Relaxed structures from a DFT study of 2,2,6,6-tetramethyl-3,5-heptanedione (enol) adsorbed on Ru(0001), with a full layer of H in fcc hollows

They can include metastable forms and reference structures, such as a clean host or a free molecule. Learned potentials proposed many of the starting structures, and made any amorphous part.

A slab (C11H45O2Ru100), relaxed in r2SCAN+rVV10 with the first 50 atoms held:
158
Lattice="13.485 0 0 -6.7425 11.6784 0 0 0 31" pbc="T T F"
Ru 0 1.557 5
Ru 2.697 1.557 5
Ru 5.394 1.557 5
Ru 8.091 1.557 5
Ru 10.788 1.557 5
Ru -1.349 3.893 5
Ru 1.349 3.893 5
Ru 4.045 3.893 5
Ru 6.742 3.893 5
Ru 9.44 3.893 5
Ru -2.697 6.229 5
Ru 0 6.229 5
Ru 2.697 6.229 5
Ru 5.394 6.229 5
Ru 8.091 6.229 5
Ru -4.045 8.564 5
Ru -1.349 8.564 5
Ru 1.349 8.564 5
Ru 4.045 8.564 5
Ru 6.742 8.564 5
Ru -5.394 10.9 5
Ru -2.697 10.9 5
Ru 0 10.9 5
Ru 2.697 10.9 5
Ru 5.394 10.9 5
Ru 1.349 0.779 7.126
Ru 4.045 0.779 7.126
Ru 6.742 0.779 7.126
Ru 9.44 0.779 7.126
Ru 12.136 0.779 7.126
Ru 0 3.114 7.126
Ru 2.697 3.114 7.126
Ru 5.394 3.114 7.126
Ru 8.091 3.114 7.126
Ru 10.788 3.114 7.126
Ru -1.349 5.45 7.126
Ru 1.349 5.45 7.126
Ru 4.045 5.45 7.126
Ru 6.742 5.45 7.126
Ru 9.44 5.45 7.126
Ru -2.697 7.786 7.126
Ru 0 7.786 7.126
Ru 2.697 7.786 7.126
Ru 5.394 7.786 7.126
Ru 8.091 7.786 7.126
Ru -4.045 10.121 7.126
Ru -1.349 10.121 7.126
Ru 1.349 10.121 7.126
Ru 4.045 10.121 7.126
Ru 6.742 10.121 7.126
Ru 0.003 1.556 9.236
Ru 2.7 1.556 9.234
Ru 5.397 1.555 9.236
Ru 8.094 1.555 9.234
Ru 10.791 1.556 9.237
Ru -1.345 3.891 9.235
Ru 1.351 3.891 9.233
Ru 4.048 3.891 9.235
Ru 6.745 3.891 9.235
Ru 9.442 3.891 9.234
Ru -2.694 6.227 9.235
Ru 0.003 6.227 9.234
Ru 2.7 6.227 9.235
Ru 5.396 6.227 9.233
Ru 8.093 6.227 9.234
Ru -4.043 8.562 9.236
Ru -1.346 8.562 9.235
Ru 1.351 8.563 9.236
Ru 4.048 8.562 9.235
Ru 6.745 8.562 9.234
Ru -5.391 10.898 9.235
Ru -2.695 10.899 9.235
Ru 0.002 10.898 9.233
Ru 2.699 10.899 9.235
Ru 5.396 10.899 9.236
Ru 1.349 0.779 11.347
Ru 4.045 0.778 11.347
Ru 6.743 0.776 11.346
Ru 12.137 0.777 11.347
Ru 0.002 3.115 11.345
Ru 2.696 3.113 11.347
Ru 5.393 3.114 11.346
Ru 8.093 3.113 11.345
Ru 10.788 3.114 11.346
Ru 1.348 5.449 11.346
Ru 9.441 5.45 11.345
Ru -1.348 5.45 11.346
Ru 4.046 5.45 11.347
Ru 6.741 5.451 11.346
Ru -2.697 7.785 11.348
Ru 0 7.785 11.347
Ru 2.697 7.784 11.346
Ru 5.394 7.784 11.346
Ru 8.091 7.785 11.348
Ru -4.046 10.122 11.348
Ru -1.348 10.121 11.346
Ru 1.347 10.122 11.346
Ru 4.046 10.123 11.345
Ru 6.744 10.124 11.346
Ru 9.442 0.779 11.351
H 0.009 0.002 12.373
H 2.696 0 12.382
H 5.393 0.001 12.38
H 8.091 0.001 12.384
H 10.782 0.004 12.38
H -1.34 2.345 12.36
H 1.343 2.336 12.383
H 4.044 2.337 12.38
H 6.734 2.331 12.371
H 9.441 2.332 12.382
H -2.693 4.679 12.371
H -0.003 4.669 12.382
H 2.696 4.672 12.379
H 5.396 4.671 12.382
H 8.082 4.673 12.369
H -4.047 7.01 12.38
H -1.35 7.008 12.382
H 1.348 7.007 12.38
H 4.045 7.011 12.382
H 6.742 7.008 12.383
H -5.392 9.341 12.38
H -2.697 9.344 12.38
H -0.001 9.343 12.38
H 2.687 9.338 12.371
H 5.391 9.336 12.369
H 3.872 10.061 14.333
H 7.919 2.96 14.365
H 9.433 5.042 14.367
H 6.429 10.33 14.352
H -1.432 2.583 14.729
O 12.582 1.202 14.843
O 11.355 3.332 14.899
C 3.903 10.042 15.425
C 6.39 10.314 15.443
C 11.655 0.654 15.492
C 10.388 2.727 15.549
C 7.914 3.005 15.456
C 9.389 5.025 15.457
H 4.028 9.003 15.738
C 10.479 1.383 15.839
H 7.74 1.996 15.834
H 7.076 3.634 15.765
H 10.301 5.491 15.833
H 8.534 5.626 15.773
H 6.496 9.279 15.774
H 2.938 10.394 15.794
H -6.244 10.89 15.808
C 9.226 3.599 15.985
C 5.071 10.885 15.954
H 9.683 0.904 16.387
C 9.194 3.627 17.522
C 5.066 10.865 17.491
H 5.214 9.84 17.841
H 9.036 2.631 17.937
H 10.129 4.022 17.925
H 8.378 4.272 17.856
H 4.121 11.229 17.899
H 5.872 11.482 17.893

A slab (C11H45O2Ru100), relaxed in r2SCAN+rVV10 with the first 50 atoms held:
158
Lattice="13.485 0 0 -6.7425 11.6784 0 0 0 31" pbc="T T F"
Ru 0 1.557 5
Ru 2.697 1.557 5
Ru 5.394 1.557 5
Ru 8.091 1.557 5
Ru 10.788 1.557 5
Ru -1.349 3.893 5
Ru 1.349 3.893 5
Ru 4.045 3.893 5
Ru 6.742 3.893 5
Ru 9.44 3.893 5
Ru -2.697 6.229 5
Ru 0 6.229 5
Ru 2.697 6.229 5
Ru 5.394 6.229 5
Ru 8.091 6.229 5
Ru -4.045 8.564 5
Ru -1.349 8.564 5
Ru 1.349 8.564 5
Ru 4.045 8.564 5
Ru 6.742 8.564 5
Ru -5.394 10.9 5
Ru -2.697 10.9 5
Ru 0 10.9 5
Ru 2.697 10.9 5
Ru 5.394 10.9 5
Ru 1.349 0.779 7.126
Ru 4.045 0.779 7.126
Ru 6.742 0.779 7.126
Ru 9.44 0.779 7.126
Ru 12.136 0.779 7.126
Ru 0 3.114 7.126
Ru 2.697 3.114 7.126
Ru 5.394 3.114 7.126
Ru 8.091 3.114 7.126
Ru 10.788 3.114 7.126
Ru -1.349 5.45 7.126
Ru 1.349 5.45 7.126
Ru 4.045 5.45 7.126
Ru 6.742 5.45 7.126
Ru 9.44 5.45 7.126
Ru -2.697 7.786 7.126
Ru 0 7.786 7.126
Ru 2.697 7.786 7.126
Ru 5.394 7.786 7.126
Ru 8.091 7.786 7.126
Ru -4.045 10.121 7.126
Ru -1.349 10.121 7.126
Ru 1.349 10.121 7.126
Ru 4.045 10.121 7.126
Ru 6.742 10.121 7.126
Ru 0.003 1.556 9.236
Ru 2.699 1.555 9.234
Ru 5.397 1.556 9.235
Ru 8.095 1.555 9.233
Ru 10.791 1.556 9.236
Ru -1.345 3.891 9.235
Ru 1.351 3.891 9.234
Ru 4.048 3.891 9.233
Ru 6.745 3.892 9.235
Ru 9.443 3.891 9.235
Ru -2.694 6.227 9.235
Ru 0.002 6.227 9.236
Ru 2.7 6.227 9.235
Ru 5.397 6.227 9.235
Ru 8.094 6.227 9.235
Ru -4.043 8.563 9.234
Ru -1.346 8.562 9.236
Ru 1.351 8.563 9.237
Ru 4.048 8.563 9.233
Ru 6.745 8.563 9.235
Ru -5.391 10.899 9.235
Ru -2.695 10.898 9.235
Ru 0.002 10.898 9.236
Ru 2.7 10.899 9.233
Ru 5.396 10.899 9.235
Ru 1.35 0.778 11.348
Ru 4.045 0.778 11.345
Ru 6.744 0.777 11.344
Ru 9.44 0.779 11.347
Ru 12.137 0.779 11.347
Ru 0.001 3.116 11.348
Ru 2.697 3.114 11.347
Ru 5.393 3.115 11.346
Ru 8.092 3.115 11.345
Ru 10.788 3.114 11.347
Ru 1.347 5.449 11.345
Ru 4.046 5.449 11.346
Ru 6.743 5.45 11.347
Ru 9.44 5.45 11.346
Ru -1.348 5.451 11.348
Ru -2.695 7.785 11.348
Ru -0.001 7.786 11.348
Ru 2.696 7.785 11.344
Ru 5.395 7.786 11.346
Ru 8.091 7.786 11.347
Ru -4.045 10.121 11.347
Ru -1.347 10.119 11.346
Ru 4.047 10.122 11.345
Ru 6.742 10.121 11.347
Ru 1.346 10.121 11.35
H 0 0.001 12.381
H 5.4 0.003 12.365
H 10.786 0 12.381
H -1.349 2.337 12.38
H 1.35 2.337 12.381
H 4.045 2.341 12.379
H 6.739 2.345 12.37
H 9.436 2.335 12.382
H -2.698 4.671 12.38
H -0.001 4.678 12.384
H 2.7 4.667 12.375
H 5.392 4.671 12.382
H 8.09 4.671 12.38
H -4.045 7.009 12.38
H -1.367 7.002 12.379
H 1.357 7.008 12.366
H 4.047 7.002 12.375
H 6.741 7.008 12.38
H -5.395 9.344 12.38
H -2.709 9.335 12.374
H 2.689 9.348 12.372
H 5.391 9.342 12.381
H 0.012 9.356 12.376
H -4.047 11.675 12.38
H 1.351 11.676 12.379
H 4.42 0.534 14.355
H 6.943 1.064 14.368
H 2.027 6.144 14.375
H 3.338 8.349 14.387
H -1.129 8.798 14.666
O -0.085 7.746 14.794
O -1.531 9.737 14.844
C 4.451 0.536 15.445
C 6.896 1.07 15.459
C 2.011 6.183 15.465
C 3.292 8.333 15.478
C 0.785 8.367 15.458
C -0.59 10.371 15.505
H 7.886 0.817 15.84
H 4.243 1.551 15.789
H 6.654 2.085 15.782
H 1.118 5.652 15.799
H 2.893 5.66 15.839
H 4.172 7.795 15.842
H 3.354 9.362 15.834
C 0.601 9.741 15.794
H -3.085 11.556 15.8
C 5.82 0.099 15.965
C 2.021 7.625 15.965
H 1.356 10.269 16.354
C 5.802 0.109 17.504
C 1.984 7.631 17.502
H 5.54 1.109 17.856
H 2.839 7.071 17.887
H 1.072 7.159 17.873
H 2.032 8.644 17.905
H -1.68 11.084 17.89
H 0.034 11.523 17.917

A slab (C11H45O2Ru100), relaxed in r2SCAN+rVV10 with the first 50 atoms held:
158
Lattice="13.485 0 0 -6.7425 11.6784 0 0 0 31" pbc="T T F"
Ru 0 1.557 5
Ru 2.697 1.557 5
Ru 5.394 1.557 5
Ru 8.091 1.557 5
Ru 10.788 1.557 5
Ru -1.349 3.893 5
Ru 1.349 3.893 5
Ru 4.045 3.893 5
Ru 6.742 3.893 5
Ru 9.44 3.893 5
Ru -2.697 6.229 5
Ru 0 6.229 5
Ru 2.697 6.229 5
Ru 5.394 6.229 5
Ru 8.091 6.229 5
Ru -4.045 8.564 5
Ru -1.349 8.564 5
Ru 1.349 8.564 5
Ru 4.045 8.564 5
Ru 6.742 8.564 5
Ru -5.394 10.9 5
Ru -2.697 10.9 5
Ru 0 10.9 5
Ru 2.697 10.9 5
Ru 5.394 10.9 5
Ru 1.349 0.779 7.126
Ru 4.045 0.779 7.126
Ru 6.742 0.779 7.126
Ru 9.44 0.779 7.126
Ru 12.136 0.779 7.126
Ru 0 3.114 7.126
Ru 2.697 3.114 7.126
Ru 5.394 3.114 7.126
Ru 8.091 3.114 7.126
Ru 10.788 3.114 7.126
Ru -1.349 5.45 7.126
Ru 1.349 5.45 7.126
Ru 4.045 5.45 7.126
Ru 6.742 5.45 7.126
Ru 9.44 5.45 7.126
Ru -2.697 7.786 7.126
Ru 0 7.786 7.126
Ru 2.697 7.786 7.126
Ru 5.394 7.786 7.126
Ru 8.091 7.786 7.126
Ru -4.045 10.121 7.126
Ru -1.349 10.121 7.126
Ru 1.349 10.121 7.126
Ru 4.045 10.121 7.126
Ru 6.742 10.121 7.126
Ru 0.002 1.556 9.235
Ru 2.7 1.556 9.233
Ru 5.396 1.556 9.233
Ru 8.093 1.555 9.235
Ru 10.791 1.556 9.233
Ru -1.346 3.891 9.235
Ru 1.351 3.891 9.236
Ru 4.048 3.892 9.234
Ru 6.745 3.891 9.235
Ru 9.442 3.891 9.234
Ru -2.694 6.227 9.236
Ru 0.003 6.227 9.235
Ru 2.7 6.227 9.234
Ru 5.396 6.226 9.233
Ru 8.093 6.227 9.235
Ru -4.043 8.563 9.236
Ru -1.346 8.562 9.235
Ru 1.351 8.563 9.237
Ru 4.048 8.562 9.237
Ru 6.745 8.562 9.235
Ru -5.391 10.898 9.234
Ru -2.695 10.899 9.234
Ru 0.003 10.898 9.235
Ru 2.7 10.898 9.236
Ru 5.396 10.899 9.236
Ru 1.351 0.779 11.345
Ru 4.043 0.779 11.345
Ru 6.745 0.777 11.342
Ru 9.44 0.777 11.348
Ru 12.133 0.778 11.346
Ru 0 3.115 11.347
Ru 2.697 3.113 11.347
Ru 5.392 3.115 11.346
Ru 8.091 3.115 11.345
Ru 10.788 3.114 11.346
Ru -1.348 5.449 11.347
Ru 6.742 5.45 11.347
Ru 9.44 5.449 11.347
Ru 1.349 5.45 11.347
Ru 4.046 5.45 11.347
Ru -2.696 7.785 11.347
Ru 0 7.788 11.348
Ru 2.697 7.786 11.349
Ru 5.394 7.785 11.347
Ru 8.091 7.785 11.347
Ru -4.045 10.121 11.347
Ru -1.347 10.119 11.346
Ru 1.347 10.121 11.348
Ru 4.045 10.122 11.348
Ru 6.741 10.119 11.343
H -0.002 0.008 12.363
H 2.693 0 12.383
H 8.093 0.015 12.373
H 10.786 0.01 12.384
H 1.346 2.335 12.381
H 4.048 2.335 12.382
H 6.735 2.341 12.367
H 9.444 2.333 12.376
H 12.133 2.339 12.378
H -0.001 4.671 12.381
H 2.696 4.672 12.379
H 5.394 4.67 12.381
H 8.089 4.674 12.38
H 10.786 4.671 12.381
H -1.35 7.007 12.38
H 1.348 7.009 12.382
H 4.044 7.011 12.382
H 6.742 7.008 12.382
H 9.438 7.007 12.38
H -5.387 9.339 12.376
H -2.699 9.345 12.38
H -0.009 9.344 12.384
H 2.695 9.331 12.374
H 5.394 9.333 12.372
H -1.359 11.669 12.364
H 6.322 0.745 14.281
H 6.629 10.29 14.264
H 8.075 2.63 14.408
H -0.467 1.17 14.497
H 2.991 10.138 14.778
O 4.018 10.061 14.931
O 1.676 10.792 14.895
C 6.304 0.719 15.372
C 6.646 10.233 15.353
C 8.742 0.175 15.488
C 7.979 2.572 15.495
C 4.334 11.185 15.532
C -0.42 1.025 15.578
H 6.306 9.237 15.638
H 5.525 1.404 15.716
H -5.806 10.36 15.683
H -0.7 11.382 15.671
C 10.107 0.45 15.795
H 7.17 3.243 15.795
H 0.626 1.103 15.885
C 7.652 1.143 15.945
H 8.904 2.946 15.935
C 5.777 11.326 15.975
H -0.971 1.838 16.053
H 10.376 1.362 16.304
C 7.597 1.085 17.482
C 5.805 11.183 17.507
H 7.38 0.072 17.826
H 6.805 1.747 17.841
H 5.399 10.217 17.815
H 8.539 1.405 17.93
H 6.837 11.249 17.86
H 11.966 0.291 17.99

The free adsorbate (C11H20O2), relaxed in r2SCAN+rVV10:
33
C11H20O2
C 1.527 -2.153 1.528
C 1.472 -2.1 -0.005
C 1.47 -3.519 -0.567
C 2.692 -1.336 -0.54
C 0.201 -1.368 -0.432
O -0.643 -1.965 -1.145
C -0.016 -0.021 -0.02
C -1.164 0.636 -0.407
O -2.056 0.03 -1.151
C -1.479 2.067 -0.013
C -2.813 2.512 -0.61
C -0.359 2.985 -0.527
C -1.55 2.155 1.52
H 1.567 -1.156 1.969
H 2.421 -2.697 1.843
H 0.655 -2.669 1.933
H 1.424 -3.511 -1.656
H 0.61 -4.083 -0.207
H 2.381 -4.035 -0.259
H 2.75 -0.325 -0.134
H 2.661 -1.263 -1.629
H 3.606 -1.865 -0.26
H 0.711 0.488 0.593
H -1.654 -0.92 -1.301
H -3.634 1.885 -0.261
H -3.014 3.542 -0.311
H -2.798 2.465 -1.698
H -0.583 4.019 -0.258
H 0.607 2.723 -0.094
H -0.273 2.925 -1.613
H -1.789 3.179 1.815
H -0.603 1.878 1.983
H -2.327 1.496 1.912

A slab (C11H45O2Ru100), relaxed in rev-vdW-DF2 with the first 50 atoms held:
158
Lattice="13.5565 0 0 -6.7782 11.7403 0 0 0 31.1643" pbc="T T F"
Ru 0 1.565 5.027
Ru 2.711 1.565 5.027
Ru 5.423 1.565 5.027
Ru 8.134 1.565 5.027
Ru 10.845 1.565 5.027
Ru -1.356 3.914 5.027
Ru 1.356 3.914 5.027
Ru 4.066 3.914 5.027
Ru 6.778 3.914 5.027
Ru 9.49 3.914 5.027
Ru -2.711 6.262 5.027
Ru 0 6.262 5.027
Ru 2.711 6.262 5.027
Ru 5.423 6.262 5.027
Ru 8.134 6.262 5.027
Ru -4.066 8.609 5.027
Ru -1.356 8.609 5.027
Ru 1.356 8.609 5.027
Ru 4.066 8.609 5.027
Ru 6.778 8.609 5.027
Ru -5.423 10.958 5.027
Ru -2.711 10.958 5.027
Ru 0 10.958 5.027
Ru 2.711 10.958 5.027
Ru 5.423 10.958 5.027
Ru 1.356 0.783 7.164
Ru 4.066 0.783 7.164
Ru 6.778 0.783 7.164
Ru 9.49 0.783 7.164
Ru 12.2 0.783 7.164
Ru 0 3.131 7.164
Ru 2.711 3.131 7.164
Ru 5.423 3.131 7.164
Ru 8.134 3.131 7.164
Ru 10.845 3.131 7.164
Ru -1.356 5.479 7.164
Ru 1.356 5.479 7.164
Ru 4.066 5.479 7.164
Ru 6.778 5.479 7.164
Ru 9.49 5.479 7.164
Ru -2.711 7.827 7.164
Ru 0 7.827 7.164
Ru 2.711 7.827 7.164
Ru 5.423 7.827 7.164
Ru 8.134 7.827 7.164
Ru -4.066 10.175 7.164
Ru -1.356 10.175 7.164
Ru 1.356 10.175 7.164
Ru 4.066 10.175 7.164
Ru 6.778 10.175 7.164
Ru 0.003 1.564 9.285
Ru 2.714 1.564 9.283
Ru 5.425 1.564 9.283
Ru 8.137 1.564 9.282
Ru 10.848 1.564 9.284
Ru -1.353 3.912 9.284
Ru 1.358 3.912 9.283
Ru 4.069 3.912 9.283
Ru 6.781 3.912 9.284
Ru 9.493 3.912 9.284
Ru -2.708 6.26 9.284
Ru 0.002 6.26 9.285
Ru 2.714 6.26 9.283
Ru 5.425 6.26 9.283
Ru 8.137 6.26 9.284
Ru -4.064 8.608 9.283
Ru -1.353 8.607 9.284
Ru 1.358 8.608 9.285
Ru 4.07 8.609 9.282
Ru 6.781 8.608 9.284
Ru -5.42 10.957 9.284
Ru -2.709 10.956 9.284
Ru 0.003 10.956 9.284
Ru 2.714 10.957 9.282
Ru 5.425 10.956 9.284
Ru 1.357 0.782 11.406
Ru 4.067 0.782 11.403
Ru 6.78 0.782 11.402
Ru 9.491 0.783 11.405
Ru 12.202 0.783 11.406
Ru 0.001 3.132 11.407
Ru 2.712 3.13 11.406
Ru 5.423 3.131 11.405
Ru 8.136 3.131 11.404
Ru 10.846 3.131 11.406
Ru -1.354 5.48 11.407
Ru 1.355 5.478 11.404
Ru 4.068 5.478 11.404
Ru 6.779 5.479 11.406
Ru 9.491 5.479 11.406
Ru -2.709 7.827 11.406
Ru 0 7.827 11.406
Ru 2.711 7.826 11.402
Ru 5.424 7.827 11.405
Ru 8.135 7.827 11.406
Ru -4.065 10.174 11.405
Ru -1.354 10.172 11.404
Ru 1.354 10.174 11.408
Ru 4.069 10.175 11.404
Ru 6.779 10.175 11.406
H 0 0.001 12.449
H 5.427 0.001 12.435
H 10.843 0 12.45
H -1.356 2.349 12.449
H 1.357 2.349 12.449
H 9.487 2.347 12.45
H 4.067 2.352 12.448
H 6.775 2.354 12.442
H -2.712 4.697 12.449
H 2.714 4.694 12.445
H 5.421 4.696 12.45
H 8.133 4.696 12.448
H -4.066 7.046 12.448
H -1.367 7.041 12.448
H 1.361 7.045 12.438
H 4.068 7.04 12.443
H 6.777 7.045 12.449
H -5.423 9.393 12.449
H -2.719 9.387 12.445
H 0.009 9.402 12.448
H 2.705 9.397 12.442
H 5.42 9.392 12.449
H -4.067 11.738 12.448
H 1.358 11.737 12.447
H 0 4.701 12.451
H 4.456 0.518 14.459
H 7.001 1.007 14.468
H 1.952 6.125 14.494
H 3.276 8.342 14.466
H -1.179 8.797 14.835
O -0.148 7.745 14.962
O -1.576 9.759 15.001
C 4.488 0.535 15.558
C 6.95 1.029 15.567
C 1.964 6.17 15.591
C 3.262 8.32 15.566
C 0.746 8.37 15.607
C -0.616 10.396 15.646
H 4.295 1.566 15.889
H 6.723 2.061 15.876
H 2.86 5.639 15.948
H 4.155 7.771 15.904
H 3.344 9.356 15.926
C 0.576 9.751 15.933
H -3.102 11.632 15.925
H 7.943 0.766 15.958
H 1.072 5.64 15.954
C 5.854 0.08 16.087
C 1.995 7.619 16.088
H 1.353 10.284 16.477
C 5.833 0.11 17.63
C 1.996 7.63 17.631
H 5.588 1.127 17.974
H 2.865 7.065 18.001
H 1.085 7.157 18.029
H 2.057 8.651 18.034
H -1.704 11.161 18.027
H 0.03 11.57 18.054

A slab (C11H45O2Ru100), relaxed in vdW-DF2 with the first 50 atoms held:
158
Lattice="13.9732 0 0 -6.9866 12.1011 0 0 0 32.1222" pbc="T T F"
Ru 0 1.613 5.181
Ru 2.795 1.613 5.181
Ru 5.589 1.613 5.181
Ru 8.384 1.613 5.181
Ru 11.178 1.613 5.181
Ru -1.398 4.034 5.181
Ru 1.398 4.034 5.181
Ru 4.191 4.034 5.181
Ru 6.986 4.034 5.181
Ru 9.782 4.034 5.181
Ru -2.795 6.455 5.181
Ru 0 6.455 5.181
Ru 2.795 6.455 5.181
Ru 5.589 6.455 5.181
Ru 8.384 6.455 5.181
Ru -4.191 8.874 5.181
Ru -1.398 8.874 5.181
Ru 1.398 8.874 5.181
Ru 4.191 8.874 5.181
Ru 6.986 8.874 5.181
Ru -5.589 11.295 5.181
Ru -2.795 11.295 5.181
Ru 0 11.295 5.181
Ru 2.795 11.295 5.181
Ru 5.589 11.295 5.181
Ru 1.398 0.807 7.384
Ru 4.191 0.807 7.384
Ru 6.986 0.807 7.384
Ru 9.782 0.807 7.384
Ru 12.575 0.807 7.384
Ru 0 3.227 7.384
Ru 2.795 3.227 7.384
Ru 5.589 3.227 7.384
Ru 8.384 3.227 7.384
Ru 11.178 3.227 7.384
Ru -1.398 5.647 7.384
Ru 1.398 5.647 7.384
Ru 4.191 5.647 7.384
Ru 6.986 5.647 7.384
Ru 9.782 5.647 7.384
Ru -2.795 8.068 7.384
Ru 0 8.068 7.384
Ru 2.795 8.068 7.384
Ru 5.589 8.068 7.384
Ru 8.384 8.068 7.384
Ru -4.191 10.487 7.384
Ru -1.398 10.487 7.384
Ru 1.398 10.487 7.384
Ru 4.191 10.487 7.384
Ru 6.986 10.487 7.384
Ru 0.003 1.612 9.57
Ru 2.797 1.612 9.569
Ru 5.592 1.613 9.569
Ru 8.387 1.612 9.568
Ru 11.181 1.612 9.57
Ru -1.394 4.032 9.57
Ru 1.399 4.032 9.568
Ru 4.194 4.032 9.569
Ru 6.989 4.033 9.569
Ru 9.784 4.032 9.57
Ru -2.792 6.452 9.569
Ru 0.002 6.453 9.57
Ru 2.797 6.452 9.569
Ru 5.592 6.453 9.569
Ru 8.387 6.453 9.57
Ru -4.189 8.873 9.569
Ru -1.395 8.872 9.569
Ru 1.399 8.873 9.57
Ru 4.195 8.873 9.568
Ru 6.989 8.873 9.57
Ru -5.587 11.293 9.569
Ru -2.793 11.293 9.569
Ru 0.002 11.293 9.569
Ru 2.797 11.293 9.568
Ru 5.592 11.293 9.569
Ru 1.399 0.806 11.758
Ru 4.19 0.807 11.753
Ru 6.987 0.806 11.752
Ru 9.781 0.807 11.757
Ru 12.576 0.807 11.757
Ru 0 3.23 11.758
Ru 2.794 3.227 11.757
Ru 5.589 3.228 11.756
Ru 8.384 3.228 11.756
Ru 11.178 3.227 11.757
Ru -1.397 5.649 11.758
Ru 1.396 5.646 11.755
Ru 4.192 5.647 11.757
Ru 6.986 5.647 11.757
Ru 9.782 5.648 11.757
Ru -2.793 8.067 11.757
Ru -0.002 8.069 11.756
Ru 2.794 8.068 11.752
Ru 5.589 8.068 11.756
Ru 8.384 8.068 11.757
Ru -4.192 10.487 11.757
Ru -1.396 10.486 11.754
Ru 1.394 10.487 11.759
Ru 4.193 10.489 11.756
Ru 6.986 10.488 11.757
H -0.001 0.002 12.778
H 2.795 -0.001 12.779
H 5.59 0.004 12.765
H 11.175 0.001 12.779
H -1.398 2.422 12.778
H 1.397 2.422 12.779
H 4.191 2.424 12.777
H 6.983 2.423 12.775
H 9.777 2.421 12.779
H -0.002 4.845 12.781
H 2.795 4.841 12.778
H 5.587 4.841 12.78
H 8.382 4.841 12.778
H 11.176 4.841 12.778
H -4.192 7.263 12.778
H -1.41 7.258 12.776
H 1.401 7.26 12.766
H 4.191 7.259 12.776
H 6.984 7.263 12.778
H -5.591 9.682 12.778
H -2.801 9.676 12.774
H 0.006 9.691 12.779
H 2.789 9.686 12.773
H 5.585 9.681 12.78
H 1.397 12.1 12.777
H 3.037 8.478 14.937
H 4.689 0.645 14.957
H 7.289 0.927 14.987
H 1.629 6.281 15.004
H -1.501 9.234 15.292
O -0.398 8.014 15.436
O -1.77 10.19 15.485
C 4.714 0.663 16.047
C 3.043 8.456 16.029
C 7.228 0.96 16.077
C 1.661 6.335 16.093
C 0.506 8.598 16.099
C -0.739 10.735 16.156
H 3.914 7.877 16.349
H 3.854 0.098 16.411
H 4.609 1.702 16.373
H 7.078 2.001 16.377
H 2.538 5.782 16.439
H 3.171 9.481 16.386
C 0.389 9.997 16.447
H 8.186 0.626 16.48
H 0.765 5.841 16.473
C 6.046 0.091 16.595
C 1.746 7.8 16.582
H 1.186 10.473 16.996
C 1.776 7.816 18.139
C 6.012 0.135 18.153
H 5.843 1.163 18.485
H 2.622 7.222 18.494
H 1.884 8.828 18.535
H -1.783 11.613 18.542
H 0.86 7.384 18.551
H -0.035 11.887 18.584
